Relaxed point defects in HgSi6O12 (Cmc21)

Each is one defect in a periodic cell, named by the atoms that it adds and removes. Nearby atoms may have rearranged, and its site needn't be the most stable one. Unless it was free, the lattice is the bulk crystal's, which may come from another functional.

O in place of one Hg atom (Hg3O49Si24, charge +2), loosely relaxed in r2SCAN:
76
Lattice="0 0 -10.076 7.0134 -8.6576 0 -7.0134 -8.6576 0" pbc="T T T"
O 3.358 -4.759 -10.028
Hg -0.655 -2.184 -9.307
Si 0.041 -12.611 -8.873
Si -0.024 -6.547 -8.872
O -1.283 -13.527 -8.839
Si -2.833 -7.87 -8.763
Si 2.884 -13.676 -8.716
Si -2.868 -13.657 -8.641
Si 2.898 -7.743 -8.647
O -1.256 -7.538 -8.619
O 1.346 -7.33 -8.587
O 1.302 -13.531 -8.475
O -3.708 -6.546 -8.514
O 3.825 -6.512 -8.15
O -0.122 -5.241 -7.907
O -0.106 -11.379 -7.841
O 3.714 -12.713 -7.71
O -3.234 -8.984 -7.674
O 3.175 -9.017 -7.688
O -3.403 -12.559 -7.587
Hg -0.06 -0.6 -7.363
Si -0.023 -4.716 -6.377
Si -0.084 -10.832 -6.329
Si -4.094 -12.219 -6.173
Si 2.75 -9.562 -6.232
Si -2.928 -9.463 -6.17
O 1.357 -3.925 -6.175
Si -2.866 -3.678 -6.201
O 1.18 -9.849 -6.126
O -1.246 -3.686 -6.119
O -1.424 -10.02 -6.007
O 0.351 -16.583 -5.888
O 3.658 -10.836 -5.863
O -3.976 -10.653 -5.838
O -0.102 -5.959 -5.35
O 0.063 -12.077 -5.304
O 3.113 -8.381 -5.178
O -3.123 -8.227 -5.16
O -3.504 -4.724 -5.157
O -3.295 -13.105 -5.077
Hg 5.816 -7.358 -4.845
Si 0.154 -12.546 -3.768
Si -0.007 -6.441 -3.817
Si -2.73 -7.836 -3.65
Si 2.887 -7.748 -3.725
O 4.142 -6.617 -3.686
Si -4.027 -5.044 -3.664
Si -2.791 -13.59 -3.648
O 1.372 -13.59 -3.59
O -1.128 -7.552 -3.525
O 1.487 -7.016 -3.526
O -1.229 -13.332 -3.394
O -3.554 -6.513 -3.22
O 0.322 -11.274 -2.793
O -0.217 -5.169 -2.827
O 3.652 -12.597 -2.666
O -3.099 -9.073 -2.687
O 3.219 -8.821 -2.595
O 3.252 -4.405 -2.508
Si 0.151 -10.752 -1.266
Si -0.086 -4.724 -1.292
Si 4.03 -12.238 -1.155
Si -2.798 -9.613 -1.2
O -1.247 -10.007 -1.051
Si 2.896 -9.352 -1.101
Si 2.805 -3.77 -1.088
O 1.336 -9.698 -0.953
O 1.183 -3.759 -1.03
O -3.703 -10.923 -0.92
O -1.35 -3.74 -0.884
O 3.801 -10.672 -0.831
O 0.263 -12.026 -0.285
O -0.063 -6.007 -0.328
O 3.256 -13.2 -0.144
O -3.167 -8.456 -0.147
O 3.32 -8.193 -0.066

O in place of one Si atom (Hg4O49Si23, charge -2), loosely relaxed in r2SCAN:
76
Lattice="0 0 -10.076 7.0134 -8.6576 0 -7.0134 -8.6576 0" pbc="T T T"
O -3.322 -12.955 -9.929
O -3.594 -7.841 -9.172
O -4.552 -6.802 -8.886
Si -4.138 -5.191 -8.887
O 1.371 -13.266 -8.773
Si -0.024 -12.478 -8.767
Si 2.77 -7.713 -8.719
O 1.237 -7.323 -8.652
Si -0.101 -6.345 -8.599
Si -2.87 -13.564 -8.513
O 3.775 -6.473 -8.473
O -1.256 -13.442 -8.37
Hg -6.119 -9.622 -7.874
O -1.364 -6.9 -7.921
O 0.468 -4.99 -7.797
O 0.112 -11.25 -7.735
O -3.335 -9.798 -7.704
O -3.265 -4.471 -7.739
O 3.094 -8.846 -7.622
O -3.595 -12.774 -7.336
O 3.845 -10.881 -6.268
Si -2.819 -9.65 -6.25
Si 0.17 -4.619 -6.265
Si -2.864 -3.809 -6.326
Si 0.031 -10.713 -6.211
Si 2.936 -9.555 -6.202
Hg 0.406 -15.671 -6.121
O -1.186 -9.727 -5.981
O -1.297 -3.975 -6.018
O 1.412 -9.95 -5.864
Si 2.94 -3.645 -5.874
O 1.32 -3.552 -5.826
O -3.242 -8.322 -5.353
O -3.392 -10.955 -5.349
O 0.324 -5.888 -5.268
O 3.216 -13.165 -5.21
O -0.077 -12.012 -5.236
O 3.4 -8.51 -5.05
O 3.393 -4.869 -4.898
Hg 0.309 -0.882 -4.084
Si -2.851 -7.772 -3.905
O -1.295 -7.333 -3.764
Si 0.108 -6.556 -3.828
Si 2.829 -13.616 -3.718
Si -0.096 -12.567 -3.726
Si 2.902 -7.965 -3.61
O 1.327 -7.6 -3.593
O -1.344 -13.56 -3.503
O 1.247 -13.424 -3.456
O -3.779 -6.496 -3.514
Si 4.074 -5.134 -3.475
O 3.785 -6.692 -3.136
O -3.139 -8.941 -2.825
O 3.613 -12.639 -2.695
O -0.19 -11.309 -2.706
O 0.155 -5.419 -2.674
O 3.145 -9.174 -2.571
O -3.581 -12.782 -2.402
Si -2.975 -9.312 -1.264
Si -0.19 -10.688 -1.21
Si 0.002 -4.74 -1.207
Si -2.868 -3.698 -1.199
O -1.262 -3.718 -1.221
Si 2.771 -9.59 -1.06
Si -4.134 -12.193 -1.006
O 1.19 -9.9 -0.955
O -1.417 -9.674 -0.99
O -3.889 -10.603 -0.936
O 1.303 -3.827 -0.908
Hg 0.102 -0.169 -0.785
O 3.621 -10.913 -0.689
O -3.473 -7.894 -0.591
O -0.3 -11.922 -0.181
O -3.46 -4.836 -0.226
O 3.139 -8.371 -0.083
O -0.212 -5.867 -0.109

O in place of one Si atom (Hg4O49Si23, charge -4), loosely relaxed in r2SCAN:
76
Lattice="0 0 -10.076 7.0134 -8.6576 0 -7.0134 -8.6576 0" pbc="T T T"
O -3.177 -13.291 -10.074
Hg -0.083 -15.41 -10.047
O -0.103 -11.947 -9.969
Si 0.014 -6.739 -8.716
Si 2.806 -13.746 -8.602
Si -2.802 -7.928 -8.603
Si 2.805 -7.942 -8.65
Si -2.807 -13.735 -8.519
O 1.228 -7.724 -8.46
O -1.23 -7.674 -8.424
O 3.423 -6.516 -8.388
O 1.312 -13.866 -8.294
O -3.444 -6.514 -8.32
Hg -0.005 -0.752 -8.191
O -1.366 -13.862 -8.019
O -0.093 -10.554 -7.995
O 0.048 -5.431 -7.752
O -3.755 -12.671 -7.658
O 3.659 -12.653 -7.684
O 3.283 -9.058 -7.583
O -3.261 -9.054 -7.542
Hg 0.101 -15.336 -6.552
Si -0.022 -10.557 -6.465
Si -0.003 -4.751 -6.287
Si -2.898 -3.685 -6.193
Si 2.862 -3.679 -6.154
Si 2.858 -9.52 -6.091
O -1.288 -3.82 -6.106
Si -2.855 -9.518 -6.047
O 1.251 -3.793 -6.028
O -1.302 -9.728 -5.765
O 1.302 -9.733 -5.85
O -3.723 -10.846 -5.712
O 3.719 -10.848 -5.737
O 0.017 -11.943 -5.553
O -0.024 -5.965 -5.215
O -3.324 -8.319 -5.055
O 3.316 -8.324 -5.09
O -3.482 -4.742 -5.117
O 3.456 -4.739 -5.085
Hg -0.003 -0.274 -4.187
Si 0.002 -12.381 -4.006
O -1.29 -13.356 -3.757
Si -2.85 -13.664 -3.655
Si 2.876 -13.638 -3.658
O 1.321 -13.302 -3.704
Si 0 -6.579 -3.726
Si -2.934 -7.806 -3.585
Si 2.926 -7.828 -3.612
O -1.353 -7.416 -3.483
O 1.345 -7.44 -3.523
O 3.852 -6.55 -3.267
O -3.854 -6.522 -3.255
O -0.024 -11.077 -3.067
O 0.038 -5.356 -2.669
O 3.688 -12.728 -2.589
O 3.22 -9.015 -2.577
O -3.594 -12.746 -2.547
O -3.257 -8.974 -2.539
O -0.113 -12.765 -1.257
Si -0.033 -11.095 -1.342
O -1.299 -10.026 -1.161
O 1.333 -10.158 -1.143
Si 2.828 -9.653 -1.135
Si -2.82 -9.606 -1.109
Si 0.04 -4.87 -1.127
Si -2.888 -3.75 -1.058
Si 2.99 -3.756 -1.018
O -1.281 -3.985 -0.892
O 1.387 -4.036 -0.857
O -3.831 -10.83 -0.799
O 3.887 -10.835 -0.813
O 0.004 -6.173 -0.165
O 3.099 -8.477 -0.062
O -3.7 -4.683 -0.055
O -3.112 -8.451 -0.017
